Relaxed point defects in IrAl5Te6Bi6O36 (P321)

Each is one defect in a periodic cell, named by the atoms that it adds and removes. Nearby atoms may have rearranged, and its site needn't be the most stable one. Unless it was free, the lattice is the bulk crystal's, which may come from another functional.

Al in place of one O atom (Al6Bi6IrO35Te6, charge +5), loosely relaxed in r2SCAN:
54
Lattice="-4.4312 -7.6751 0 -8.8625 0 0 0 0 -10.0018" pbc="T T T"
Al -4.535 -2.475 -9.954
O -7.48 -6.042 -9
O -1.482 -0.679 -8.999
O -3.999 -6.212 -8.866
O -10.211 -5.56 -8.895
O -3.29 -3.465 -8.875
O -4.264 -0.868 -8.928
O -8.574 -3.196 -8.727
O -6.177 -2.686 -8.726
Bi -10.189 -7.369 -7.541
Bi -5.741 -5.42 -7.49
Bi -1.769 -2.535 -7.49
Al -7.367 -2.714 -7.312
O -5.895 -7.15 -6.201
O -8.672 -6.673 -6.175
O -7.518 -4.123 -6.172
O -8.533 -1.686 -6.211
O -3.307 -1.569 -6.177
O -12.027 -6.686 -6.111
O -10.362 -4.475 -6.109
O -4.289 -4.194 -6.114
O -6.065 -1.993 -6.077
Te -4.494 -2.599 -5.067
Te -8.829 -0.025 -5.057
Al -2.98 -0.025 -5.094
Te -8.89 -5.077 -5.049
Al -2.983 -5.123 -5.033
Al -7.391 -2.531 -4.726
O -7.536 -6.062 -4.11
O -4.275 -0.968 -4.051
O -1.493 -0.727 -4.143
O -4.323 -6.076 -4.02
O -10.347 -5.765 -4.009
O -8.701 -3.526 -3.966
O -3.202 -3.545 -4.023
O -5.914 -3.216 -3.895
O -7.577 -0.914 -3.941
Bi -10.189 -7.597 -2.597
Bi -5.871 -5.112 -2.613
Bi -1.68 -2.519 -2.597
O -8.801 -1.619 -1.369
O -5.827 -7.218 -1.198
O -8.608 -6.628 -1.122
O -5.919 -1.846 -1.074
O -3.257 -1.602 -1.075
O -11.789 -6.616 -1.047
O -10.255 -4.272 -0.976
O -7.543 -4.083 -0.962
O -4.365 -4.17 -0.934
Te -7.507 -2.381 -0.21
Ir -13.202 -7.624 -0.08
Al -8.768 -5.074 -0.011
Te -11.723 -4.956 -0.013
Te -2.988 -0.006 -0.037

Al in place of one O atom (Al6Bi6IrO35Te6, charge -1), loosely relaxed in r2SCAN:
54
Lattice="-4.4312 -7.6751 0 -8.8625 0 0 0 0 -10.0018" pbc="T T T"
Ir -13.255 -7.647 -9.972
Al -8.788 -5.121 -9.959
Te -11.717 -5.042 -9.826
O -1.636 -0.7 -9.067
O -7.532 -6.269 -9.03
O -4.125 -0.867 -9.047
O -8.383 -3.648 -8.888
O -3.111 -3.413 -8.853
O -5.78 -3.067 -8.932
O -7.486 -0.978 -8.867
O -4.188 -6.001 -8.786
O -10.219 -5.633 -8.746
Al -2.868 -0.126 -7.808
Bi -6.131 -0.1 -7.367
Bi -6.02 -4.818 -7.346
Bi -10.15 -2.84 -7.336
O -2.771 -1.374 -6.58
O -7.088 -6.676 -6.482
O -6.052 -2.012 -6.233
O -8.648 -1.608 -6.158
O -7.679 -4.022 -6.134
O -11.667 -6.741 -5.8
O -4.56 -4.58 -5.692
O -10.616 -4.174 -5.688
Al -7.456 -2.54 -5.054
Te -4.506 -7.649 -5.019
Te -8.883 -5.201 -4.969
Te -4.456 -2.572 -5.046
Al -7.312 -7.635 -4.906
Al -3.002 -5.138 -4.702
O -4.486 -0.53 -4.361
O -5.986 -2.984 -3.956
O -7.73 -1.038 -3.976
O -1.645 -0.9 -4.008
O -7.3 -6.041 -3.942
O -8.605 -3.59 -3.95
O -4.023 -6.263 -3.588
O -10.359 -5.549 -3.586
O -3.396 -3.675 -3.559
Bi -10.553 -7.586 -2.692
Bi -5.683 -4.927 -2.638
Bi -10.373 -2.829 -2.65
O -3.206 -1.648 -1.274
O -5.856 -6.95 -1.249
O -8.77 -6.632 -1.205
O -7.447 -4.24 -1.061
O -5.833 -1.928 -1.091
O -8.669 -1.728 -1.021
O -11.725 -6.698 -0.861
O -10.251 -4.387 -0.872
O -4.173 -4.178 -0.927
Te -7.418 -7.659 -0.438
Te -7.271 -2.623 -0.049
Al -4.364 -2.546 -0.006

Al in place of one O atom (Al6Bi6IrO35Te6, charge -3), loosely relaxed in r2SCAN:
54
Lattice="-4.4312 -7.6751 0 -8.8625 0 0 0 0 -10.0018" pbc="T T T"
Al -8.759 -5.209 -9.976
Ir -13.239 -7.627 -9.885
Te -11.711 -5.049 -9.843
O -7.506 -6.28 -9.027
O -5.805 -3.128 -8.956
O -4.115 -0.944 -9.002
O -8.401 -3.708 -8.869
O -3.076 -3.405 -8.898
O -10.209 -5.697 -8.804
O -7.506 -1.041 -8.806
O -4.111 -5.989 -8.725
O -1.331 -0.71 -8.549
Al -2.875 -0.143 -7.869
Bi -6.09 -4.893 -7.403
Bi -10.142 -2.725 -7.379
Bi -6.074 -0.105 -7.427
O -7.226 -6.672 -6.509
O -2.826 -1.349 -6.53
O -6.035 -1.996 -6.263
O -7.628 -4.008 -6.112
O -8.644 -1.635 -6.116
O -11.693 -6.742 -5.848
O -4.564 -4.538 -5.747
O -10.625 -4.158 -5.648
Te -4.47 -2.572 -5.083
Te -4.519 -7.643 -5.043
Te -8.895 -5.162 -4.961
Al -7.449 -2.524 -5.026
Al -7.333 -7.624 -4.944
Al -3.003 -5.152 -4.741
O -4.511 -0.478 -4.398
O -7.29 -6.049 -3.955
O -5.983 -2.875 -3.963
O -7.736 -0.993 -3.975
O -1.674 -0.862 -3.984
O -8.595 -3.58 -3.932
O -4.079 -6.237 -3.669
O -10.384 -5.596 -3.582
O -3.425 -3.742 -3.561
Bi -10.442 -7.616 -2.678
Bi -5.624 -4.928 -2.622
Bi -1.665 -2.823 -2.607
O -3.407 -1.83 -1.461
O -8.751 -6.649 -1.232
O -5.627 -6.571 -1.191
O -7.491 -4.239 -1.074
O -5.917 -1.92 -1.06
O -11.76 -6.691 -0.905
O -10.245 -4.407 -0.889
O -4.195 -4.209 -0.906
O -8.752 -1.728 -0.931
Te -2.806 -0.009 -0.629
Te -7.323 -2.657 -0.036
Al -4.379 -2.523 -0.023

Al in place of one O atom (Al6Bi6IrO35Te6, charge +2, atomic moments summing to 0.9 μB), loosely relaxed in r2SCAN:
54
Lattice="-4.4312 -7.6751 0 -8.8625 0 0 0 0 -10.0018" pbc="T T T"
Ir -8.697 -0.147 -9.934
O -3.094 -3.559 -8.955
O -4.194 -0.969 -8.958
O -7.583 -6.092 -8.921
O -10.268 -5.775 -8.925
O -8.665 -3.6 -8.907
O -5.774 -3.138 -8.932
O -4.215 -6.119 -8.789
O -1.442 -0.678 -8.741
Al -4.542 -7.565 -7.498
Bi -6.072 -4.766 -7.548
Bi -10.357 -2.877 -7.542
Bi -5.637 -0.01 -7.532
O -8.667 -1.404 -6.299
O -5.805 -7.084 -6.179
O -12.153 -6.767 -6.206
O -8.63 -6.746 -6.14
O -10.382 -4.637 -6.134
O -4.266 -4.185 -6.149
O -7.693 -4.077 -6.146
O -5.911 -1.948 -6.139
O -3.148 -1.617 -6.128
Al -2.991 -5.148 -5.071
Al -7.376 -2.563 -5.071
Te -4.426 -2.589 -5.067
Al -2.94 -0.044 -5.093
Te -8.884 -5.143 -5.016
Te -8.86 -0.012 -4.849
O -7.517 -6.08 -4.069
O -8.728 -3.491 -4.051
O -10.355 -5.827 -4.023
O -3.166 -3.584 -4.04
O -5.936 -3.221 -4.04
O -7.547 -1.033 -4.006
O -4.218 -0.981 -4.008
O -1.521 -0.659 -3.979
O -4.201 -6.078 -3.938
Bi -5.936 -5.011 -2.452
Bi -10.389 -2.647 -2.501
Bi -5.74 -0.104 -2.499
O -8.758 -1.725 -1.293
O -5.739 -1.983 -1.178
O -8.653 -6.74 -1.071
O -10.271 -4.49 -1.051
O -5.909 -6.941 -1.035
O -11.823 -6.774 -1.031
O -7.493 -4.176 -1.016
O -4.201 -4.222 -1.033
O -3.014 -1.624 -0.984
Te -7.339 -7.65 -0.001
Te -11.729 -5.148 -0.004
Al -8.8 -5.111 -0.007
Al -4.369 -2.581 -0.035
Te -7.38 -2.457 -0.038

Al in place of one O atom (Al6Bi6IrO35Te6, charge +4, atomic moments summing to 0.9 μB), loosely relaxed in r2SCAN:
54
Lattice="-4.4312 -7.6751 0 -8.8625 0 0 0 0 -10.0018" pbc="T T T"
Al -8.768 -5.022 -9.959
Al -4.512 -2.477 -9.967
O -7.505 -6.042 -8.951
O -1.491 -0.73 -9.045
O -4.028 -6.207 -8.897
O -10.232 -5.581 -8.893
O -3.277 -3.482 -8.9
O -4.259 -0.863 -8.948
O -8.568 -3.255 -8.673
O -6.126 -2.77 -8.711
Bi -10.2 -7.386 -7.552
Bi -5.702 -5.422 -7.53
Bi -1.748 -2.55 -7.514
Al -7.347 -2.757 -7.316
O -5.893 -7.155 -6.212
O -8.687 -6.679 -6.173
O -8.531 -1.694 -6.207
O -3.305 -1.57 -6.186
O -12.031 -6.683 -6.114
O -10.361 -4.475 -6.098
O -4.283 -4.19 -6.126
O -7.515 -4.126 -6.134
O -6.065 -1.994 -6.098
Te -4.495 -2.595 -5.075
Te -8.836 -0.022 -5.056
Al -2.981 -0.029 -5.102
Te -8.892 -5.086 -5.039
Al -2.991 -5.124 -5.027
Al -7.4 -2.531 -4.735
O -7.55 -6.08 -4.1
O -4.271 -0.967 -4.062
O -1.495 -0.732 -4.143
O -4.338 -6.074 -4.022
O -10.356 -5.767 -4
O -3.213 -3.548 -4.029
O -7.573 -0.908 -3.951
O -8.698 -3.533 -3.95
O -5.915 -3.183 -3.908
Bi -10.179 -7.613 -2.571
Bi -5.89 -5.079 -2.56
Bi -1.67 -2.532 -2.577
O -8.81 -1.643 -1.424
O -5.889 -7.02 -1.146
O -11.799 -6.626 -1.106
O -8.645 -6.586 -1.085
O -5.88 -1.879 -1.096
O -3.24 -1.557 -1.094
O -10.263 -4.273 -0.953
O -4.336 -4.155 -0.968
O -7.539 -4.039 -0.913
Te -7.484 -2.31 -0.167
Ir -8.757 -0.033 -0.117
Te -7.414 -7.638 -0.048
Te -11.742 -5.002 -0.026

Al in place of one O atom (Al6Bi6IrO35Te6, charge -2, atomic moments summing to 0.9 μB), loosely relaxed in r2SCAN:
54
Lattice="-4.4312 -7.6751 0 -8.8625 0 0 0 0 -10.0018" pbc="T T T"
Al -4.374 -2.553 -9.995
Ir -13.221 -7.638 -9.925
Al -8.798 -5.148 -9.946
Te -11.719 -5.039 -9.787
O -4.12 -0.889 -9.08
O -7.548 -6.266 -9.038
O -1.552 -0.718 -8.983
O -8.404 -3.652 -8.89
O -5.802 -3.097 -8.939
O -3.144 -3.427 -8.808
O -7.488 -1.026 -8.828
O -4.136 -6.027 -8.712
O -10.22 -5.619 -8.715
Al -2.876 -0.113 -7.89
Bi -6.037 -4.855 -7.378
Bi -10.169 -2.792 -7.366
Bi -6.103 -0.103 -7.391
O -2.812 -1.35 -6.608
O -7.112 -6.682 -6.512
O -6.038 -1.994 -6.243
O -8.648 -1.61 -6.163
O -7.652 -4.014 -6.145
O -11.663 -6.743 -5.817
O -4.549 -4.559 -5.717
O -10.611 -4.163 -5.695
Te -4.462 -2.57 -5.051
Al -7.448 -2.533 -5.056
Te -4.506 -7.652 -5.03
Te -8.872 -5.179 -4.976
Al -7.323 -7.631 -4.938
Al -2.993 -5.139 -4.729
O -4.489 -0.509 -4.354
O -7.285 -6.05 -3.952
O -8.59 -3.586 -3.962
O -5.983 -2.951 -3.968
O -7.742 -1.034 -3.985
O -1.663 -0.891 -4.018
O -4.017 -6.257 -3.612
O -10.359 -5.544 -3.594
O -3.404 -3.704 -3.557
Bi -10.532 -7.56 -2.676
Bi -5.632 -4.952 -2.607
Bi -10.431 -2.838 -2.617
O -3.244 -1.848 -1.302
O -5.636 -6.734 -1.173
O -8.912 -6.602 -1.18
O -7.479 -4.248 -1.071
O -5.856 -1.939 -1.084
O -8.677 -1.706 -1.008
O -4.207 -4.231 -0.875
O -11.702 -6.691 -0.825
O -10.277 -4.35 -0.834
Te -7.404 -7.666 -0.592
Te -7.291 -2.643 -0.055

Al in place of one Te atom (Al6Bi6IrO36Te5, charge -3), loosely relaxed in r2SCAN:
54
Lattice="-4.4312 -7.6751 0 -8.8625 0 0 0 0 -10.0018" pbc="T T T"
Al -8.864 -5.112 -9.961
Ir -0.002 0 -9.979
O -3.138 -3.444 -8.975
O -5.853 -3.228 -8.975
O -4.313 -0.988 -8.976
O -7.637 -6.101 -8.918
O -4.285 -5.925 -8.927
O -10.33 -5.683 -8.913
O -8.619 -3.559 -8.913
O -7.417 -0.999 -8.933
O -1.594 -0.757 -8.939
Bi -5.79 -4.983 -7.353
Bi -1.646 -2.521 -7.357
Bi -5.857 -0.168 -7.355
O -4.246 -4.165 -6.06
O -5.908 -1.92 -6.062
O -3.133 -1.592 -6.067
O -5.897 -7.003 -6.032
O -11.983 -6.731 -6.032
O -8.66 -6.719 -6.033
O -10.348 -4.488 -6.032
O -7.577 -4.138 -6.031
O -8.699 -1.603 -6.031
Te -4.43 -7.672 -4.985
Te -8.864 -5.115 -4.985
Al -2.997 -5.054 -4.999
Al -7.305 -2.552 -5.003
Al -4.428 -2.558 -5.019
Al -2.983 -0.07 -5.005
O -3.141 -3.523 -3.979
O -5.913 -3.192 -3.975
O -4.233 -0.966 -3.978
O -7.54 -6.053 -3.948
O -4.245 -6.067 -3.942
O -10.338 -5.798 -3.948
O -8.718 -3.504 -3.943
O -7.557 -0.965 -3.949
O -1.487 -0.643 -3.949
Bi -5.868 -4.901 -2.635
Bi -1.682 -2.626 -2.635
Bi -5.738 -0.143 -2.638
O -8.755 -6.699 -1.053
O -10.294 -4.413 -1.051
O -7.547 -4.222 -1.054
O -4.182 -4.103 -1.108
O -5.901 -2.006 -1.112
O -3.23 -1.56 -1.114
O -6.001 -6.947 -1.045
O -11.878 -6.687 -1.037
O -8.717 -1.723 -1.044
Te -7.461 -7.653 -0.003
Te -11.762 -5.065 0
Te -7.373 -2.626 -0.003
Al -4.434 -2.554 -0.041

Ir in place of one O atom (Al5Bi6Ir2O35Te6, charge +1, atomic moments summing to 1.9 μB), loosely relaxed in r2SCAN:
54
Lattice="-4.4312 -7.6751 0 -8.8625 0 0 0 0 -10.0018" pbc="T T T"
Te -7.417 -2.656 -9.942
Ir -8.873 -0.022 -9.893
O -7.659 -6.153 -8.961
O -4.365 -5.923 -8.994
O -10.385 -5.758 -8.965
O -3.132 -3.474 -9.001
O -5.863 -3.385 -9.012
O -4.363 -1.002 -9.023
O -1.679 -0.768 -8.956
O -8.751 -3.715 -8.928
Ir -7.919 -1.147 -8.022
Bi -10.074 -7.514 -7.494
Bi -1.589 -2.724 -7.536
Bi -5.999 -5.101 -7.45
O -4.239 -4.16 -6.083
O -3.127 -1.558 -6.091
O -8.582 -1.537 -6.06
O -5.849 -7.01 -6.009
O -11.955 -6.68 -5.992
O -8.524 -6.637 -5.999
O -10.301 -4.509 -6.03
O -7.54 -4.087 -5.989
O -5.899 -1.875 -6.044
Al -7.319 -7.659 -4.975
Al -11.785 -5.103 -4.979
Te -4.407 -2.54 -5.038
Te -13.249 -7.605 -4.927
Te -8.818 -5.079 -4.923
Al -7.336 -2.525 -4.939
O -3.1 -3.496 -4
O -4.203 -0.935 -3.967
O -7.513 -6.049 -3.881
O -4.21 -6.023 -3.877
O -10.305 -5.755 -3.909
O -8.665 -3.456 -3.908
O -5.871 -3.153 -3.924
O -7.561 -0.957 -3.901
O -1.442 -0.653 -3.945
Bi -5.932 -5.048 -2.495
Bi -1.529 -2.552 -2.509
Bi -5.848 -0.081 -2.544
O -6.017 -7.044 -1.129
O -8.764 -6.724 -1.101
O -10.34 -4.495 -1.104
O -4.212 -4.131 -1.129
O -5.981 -1.974 -1.057
O -3.262 -1.606 -1.142
O -11.954 -6.772 -1.006
O -7.6 -4.213 -1.049
O -8.792 -1.737 -1.006
Al -4.496 -2.588 -0.054
Te -3.064 -0.033 -0.066
Al -8.898 -5.17 -0.043
Te -2.95 -5.074 -0.049

Ir in place of one O atom (Al5Bi6Ir2O35Te6, charge +3), loosely relaxed in r2SCAN:
54
Lattice="-4.4312 -7.6751 0 -8.8625 0 0 0 0 -10.0018" pbc="T T T"
Al -8.875 -5.109 -9.974
Te -7.347 -2.59 -9.98
Ir -4.499 -7.655 -9.924
O -3.108 -3.441 -8.973
O -1.682 -0.733 -8.982
O -7.543 -6.21 -8.907
O -4.25 -5.951 -8.889
O -10.33 -5.697 -8.914
O -8.606 -3.593 -8.872
O -5.843 -3.14 -8.896
O -4.228 -0.832 -8.918
O -7.566 -0.992 -8.822
Bi -10.522 -7.602 -7.522
Bi -5.842 -4.861 -7.46
Bi -10.227 -2.808 -7.493
Ir -7.468 -7.669 -7.387
O -12.115 -6.675 -6.136
O -10.386 -4.528 -6.125
O -7.527 -4.085 -6.12
O -4.219 -4.039 -6.127
O -5.904 -1.837 -6.096
O -8.726 -1.59 -6.068
O -6.133 -6.975 -5.912
O -3.019 -1.458 -5.936
Te -8.823 -5.243 -5.087
Al -2.978 -5.083 -5.041
Al -7.411 -2.558 -5.046
Te -4.465 -2.482 -5.01
Te -8.865 -0.007 -5.002
Al -2.822 -0.056 -4.539
O -4.299 -6.035 -4.025
O -10.411 -5.763 -3.981
O -8.681 -3.61 -4.036
O -3.145 -3.466 -4.012
O -5.934 -3.148 -3.994
O -7.541 -0.953 -4.006
O -4.295 -0.903 -3.921
O -7.559 -6.116 -3.786
O -1.341 -0.679 -3.79
Bi -10.452 -7.623 -2.56
Bi -10.261 -2.75 -2.575
Bi -5.893 -4.995 -2.548
O -5.954 -6.939 -1.154
O -3.231 -1.613 -1.174
O -8.778 -6.622 -1.124
O -4.233 -4.132 -1.07
O -11.926 -6.724 -1.003
O -10.304 -4.458 -1.038
O -7.526 -4.211 -0.976
O -5.897 -1.895 -1.004
O -8.725 -1.702 -1.002
Te -7.478 -7.658 -0.279
Te -2.937 -5.056 -0.001
Al -4.416 -2.568 -0.034

Ir in place of one O atom (Al5Bi6Ir2O35Te6, charge +5), loosely relaxed in r2SCAN:
54
Lattice="-4.4312 -7.6751 0 -8.8625 0 0 0 0 -10.0018" pbc="T T T"
Al -8.891 -5.097 -9.969
Te -2.941 -5.051 -9.985
Ir -4.505 -7.644 -9.902
Te -7.346 -2.59 -9.949
O -3.097 -3.424 -8.991
O -4.215 -0.874 -8.96
O -1.672 -0.757 -9.041
O -7.514 -6.279 -8.875
O -4.307 -5.908 -8.883
O -10.344 -5.709 -8.889
O -5.84 -3.131 -8.875
O -8.588 -3.607 -8.827
O -7.581 -0.969 -8.775
Bi -10.531 -7.62 -7.509
Bi -5.854 -4.876 -7.463
Bi -10.189 -2.852 -7.501
Ir -2.923 -0.18 -7.461
O -12.122 -6.703 -6.141
O -10.303 -4.663 -6.1
O -4.2 -4.065 -6.149
O -5.943 -1.92 -6.09
O -6.145 -7.04 -5.966
O -7.671 -4.139 -5.964
O -8.759 -1.626 -6.012
O -3.119 -1.418 -5.939
Al -3.024 -5.118 -5.048
Al -7.399 -2.494 -4.981
Te -4.494 -2.536 -4.994
Te -0.037 -0.008 -4.992
Te -8.936 -4.94 -4.786
Al -2.868 -0.091 -4.576
O -7.724 -6.12 -3.996
O -4.327 -6.022 -4.039
O -3.122 -3.477 -4.038
O -7.542 -0.901 -3.991
O -10.427 -5.736 -3.926
O -5.945 -3.172 -3.942
O -4.325 -0.943 -3.92
O -8.679 -3.403 -3.789
O -1.391 -0.621 -3.765
Bi -5.814 -4.971 -2.466
Bi -6.036 -0.046 -2.494
Bi -1.539 -2.602 -2.418
O -5.936 -6.958 -1.16
O -3.297 -1.578 -1.215
O -8.777 -6.576 -1.144
O -4.248 -4.119 -1.082
O -11.931 -6.723 -0.966
O -10.316 -4.425 -1.006
O -5.913 -1.883 -0.987
O -8.72 -1.681 -0.964
O -7.502 -4.213 -0.928
Te -7.499 -7.628 -0.311
Al -4.424 -2.541 0

Ir in place of one O atom (Al5Bi6Ir2O35Te6, charge -1), loosely relaxed in r2SCAN:
54
Lattice="-4.4312 -7.6751 0 -8.8625 0 0 0 0 -10.0018" pbc="T T T"
Ir -0.061 -0.021 -9.995
Te -7.406 -2.608 -9.931
O -3.092 -3.468 -9.051
O -5.81 -3.432 -9.09
O -4.369 -1.009 -9.082
O -7.628 -6.142 -9
O -4.346 -5.925 -9
O -10.381 -5.783 -9.004
O -8.778 -3.742 -8.953
O -1.69 -0.79 -9.024
Ir -7.882 -1.219 -8.026
Bi -10.355 -2.683 -7.614
Bi -10.169 -7.591 -7.544
Bi -5.947 -5.093 -7.529
O -4.219 -4.149 -6.098
O -3.099 -1.546 -6.089
O -5.843 -6.979 -6.013
O -11.931 -6.654 -5.973
O -8.536 -6.637 -6.001
O -10.287 -4.468 -6.041
O -7.525 -4.071 -6.004
O -5.869 -1.876 -6.031
O -8.579 -1.501 -6.031
Al -7.317 -7.645 -4.989
Al -11.767 -5.082 -4.989
Te -8.807 -5.072 -4.954
Te -4.38 -2.526 -5.039
Te -4.378 -7.582 -4.935
Al -7.319 -2.512 -4.949
O -3.093 -3.497 -4.006
O -4.181 -0.925 -3.963
O -7.508 -6.034 -3.892
O -4.205 -6.004 -3.883
O -10.293 -5.717 -3.916
O -8.634 -3.454 -3.916
O -5.855 -3.137 -3.932
O -7.554 -0.944 -3.894
O -1.434 -0.626 -3.95
Bi -5.956 -5.037 -2.476
Bi -1.487 -2.548 -2.498
Bi -5.879 -0.086 -2.52
O -6.102 -6.995 -1.241
O -4.188 -4.13 -1.177
O -3.251 -1.605 -1.193
O -11.946 -6.74 -1.092
O -8.796 -6.718 -1.108
O -10.329 -4.481 -1.127
O -5.95 -1.984 -1.115
O -8.777 -1.752 -1.086
O -7.594 -4.2 -1.047
Al -8.898 -5.164 -0.061
Te -2.947 -5.098 -0.077
Al -4.469 -2.596 -0.107
Te -3.063 -0.026 -0.108

Ir in place of one O atom (Al5Bi6Ir2O35Te6, charge -3), loosely relaxed in r2SCAN:
54
Lattice="-4.4312 -7.6751 0 -8.8625 0 0 0 0 -10.0018" pbc="T T T"
Te -7.373 -2.621 -9.991
Ir -0.047 -0.025 -9.951
O -5.79 -3.446 -9.189
O -3.114 -3.452 -9.096
O -4.369 -1.021 -9.109
O -4.327 -5.923 -8.981
O -10.395 -5.733 -8.96
O -1.689 -0.772 -9
O -7.637 -6.132 -8.947
O -8.753 -3.734 -8.931
Ir -7.849 -1.372 -8.002
Bi -10.345 -2.657 -7.567
Bi -10.311 -7.487 -7.498
Bi -5.989 -5.135 -7.492
O -6.066 -6.881 -6.085
O -11.754 -6.491 -6.059
O -4.151 -4.124 -6.131
O -8.544 -1.853 -6.138
O -5.872 -1.944 -6.074
O -3.12 -1.511 -6.093
O -10.223 -4.355 -5.972
O -8.688 -6.656 -5.913
O -7.449 -4.212 -5.928
Te -4.383 -2.532 -5.077
Al -7.379 -7.633 -4.974
Te -4.384 -7.556 -5.003
Al -11.731 -5.025 -4.986
Te -8.814 -5.074 -4.889
Al -7.292 -2.571 -4.949
O -3.064 -3.421 -4.024
O -5.803 -3.246 -3.978
O -4.28 -0.942 -3.985
O -4.169 -5.881 -3.896
O -10.317 -5.641 -3.856
O -8.578 -3.47 -3.872
O -7.4 -1.074 -3.859
O -1.616 -0.621 -3.866
O -7.562 -6.072 -3.825
Bi -1.499 -2.444 -2.562
Bi -5.923 -0.111 -2.579
Bi -5.894 -5.08 -2.524
O -6.082 -6.968 -1.174
O -4.167 -4.13 -1.236
O -5.928 -1.991 -1.198
O -3.226 -1.581 -1.217
O -11.941 -6.748 -1.058
O -8.782 -6.699 -1.064
O -10.323 -4.492 -1.101
O -7.61 -4.205 -1.067
O -8.781 -1.73 -1.083
Te -2.949 -5.079 -0.083
Al -4.452 -2.586 -0.148
Te -3.072 -0.017 -0.079
Al -8.901 -5.15 -0.045

Ir in place of one O atom (Al5Bi6Ir2O35Te6, charge +2, atomic moments summing to 0.9 μB), loosely relaxed in r2SCAN:
54
Lattice="-4.4312 -7.6751 0 -8.8625 0 0 0 0 -10.0018" pbc="T T T"
Te -2.922 -5.048 -9.983
Te -7.333 -2.612 -9.999
Al -8.857 -5.132 -9.949
O -1.607 -0.79 -9.103
O -3.107 -3.437 -8.952
O -7.547 -6.242 -8.889
O -4.258 -5.967 -8.931
O -10.313 -5.684 -8.88
O -8.581 -3.6 -8.872
O -5.834 -3.169 -8.905
O -7.521 -0.996 -8.89
O -4.218 -0.882 -8.94
Bi -10.491 -7.606 -7.517
Bi -5.884 -4.885 -7.453
Bi -10.229 -2.766 -7.502
Ir -3.093 -0.046 -7.359
O -12.117 -6.654 -6.114
O -10.447 -4.44 -6.076
O -4.279 -4.052 -6.099
O -7.53 -4.042 -6.138
O -5.912 -1.814 -6.094
O -8.722 -1.565 -6.075
O -6.163 -6.986 -5.905
O -3.022 -1.512 -5.922
Te -8.861 -5.225 -5.087
Al -7.42 -2.541 -5.05
Te -4.443 -7.671 -4.997
Al -3.007 -5.061 -5.016
Te -4.485 -2.478 -5.003
Al -2.828 -0.036 -4.529
O -4.331 -6.034 -4.013
O -8.679 -3.592 -4.033
O -3.204 -3.464 -3.975
O -5.963 -3.115 -3.988
O -7.546 -0.93 -4.005
O -10.461 -5.702 -3.915
O -4.306 -0.878 -3.941
O -1.349 -0.697 -3.798
O -7.548 -6.113 -3.742
Bi -10.428 -7.59 -2.563
Bi -5.914 -4.995 -2.55
Bi -10.278 -2.765 -2.56
O -5.942 -6.93 -1.187
O -3.237 -1.616 -1.203
O -8.766 -6.648 -1.09
O -4.195 -4.129 -1.071
O -8.693 -1.742 -1.065
O -11.855 -6.69 -1.018
O -10.272 -4.44 -0.996
O -7.514 -4.249 -0.969
O -5.884 -1.934 -1.028
Te -3.004 -0.008 -0.266
Ir -4.448 -7.67 -0.011
Al -4.407 -2.571 -0.037

Ir in place of one O atom (Al5Bi6Ir2O35Te6, charge -2, atomic moments summing to 0.9 μB), loosely relaxed in r2SCAN:
54
Lattice="-4.4312 -7.6751 0 -8.8625 0 0 0 0 -10.0018" pbc="T T T"
Ir -0.027 -0.041 -9.918
O -5.8 -3.455 -9.169
O -3.108 -3.462 -9.073
O -4.368 -1.018 -9.092
O -10.384 -5.743 -8.969
O -8.752 -3.729 -8.951
O -1.687 -0.774 -8.986
O -7.643 -6.138 -8.947
O -4.308 -5.939 -8.95
Ir -7.82 -1.324 -8.037
Bi -10.356 -2.67 -7.579
Bi -10.246 -7.458 -7.488
Bi -5.981 -5.134 -7.496
O -8.542 -1.721 -6.172
O -4.169 -4.129 -6.136
O -5.884 -1.921 -6.091
O -3.116 -1.516 -6.092
O -6.004 -6.901 -6.044
O -11.814 -6.544 -6.047
O -10.246 -4.394 -6.013
O -7.482 -4.164 -5.969
O -8.642 -6.645 -5.931
Te -4.392 -2.532 -5.084
Al -7.368 -7.634 -4.965
Te -4.391 -7.564 -4.952
Al -11.744 -5.04 -4.997
Al -7.303 -2.546 -4.968
Te -8.815 -5.06 -4.908
O -3.075 -3.433 -4.032
O -5.822 -3.236 -3.997
O -4.28 -0.938 -3.991
O -4.17 -5.908 -3.891
O -10.314 -5.654 -3.885
O -8.61 -3.439 -3.912
O -7.419 -1.052 -3.863
O -1.593 -0.61 -3.851
O -7.556 -6.049 -3.838
Bi -5.903 -0.11 -2.569
Bi -5.906 -5.075 -2.51
Bi -1.515 -2.475 -2.543
O -4.173 -4.137 -1.209
O -5.924 -2.004 -1.193
O -3.224 -1.589 -1.198
O -6.066 -6.973 -1.147
O -8.774 -6.71 -1.073
O -10.333 -4.506 -1.108
O -7.613 -4.217 -1.083
O -8.782 -1.735 -1.072
O -11.963 -6.765 -1.042
Al -8.902 -5.16 -0.055
Te -2.951 -5.088 -0.072
Al -4.455 -2.588 -0.128
Te -3.07 -0.02 -0.074
Te -7.373 -2.641 -0.003
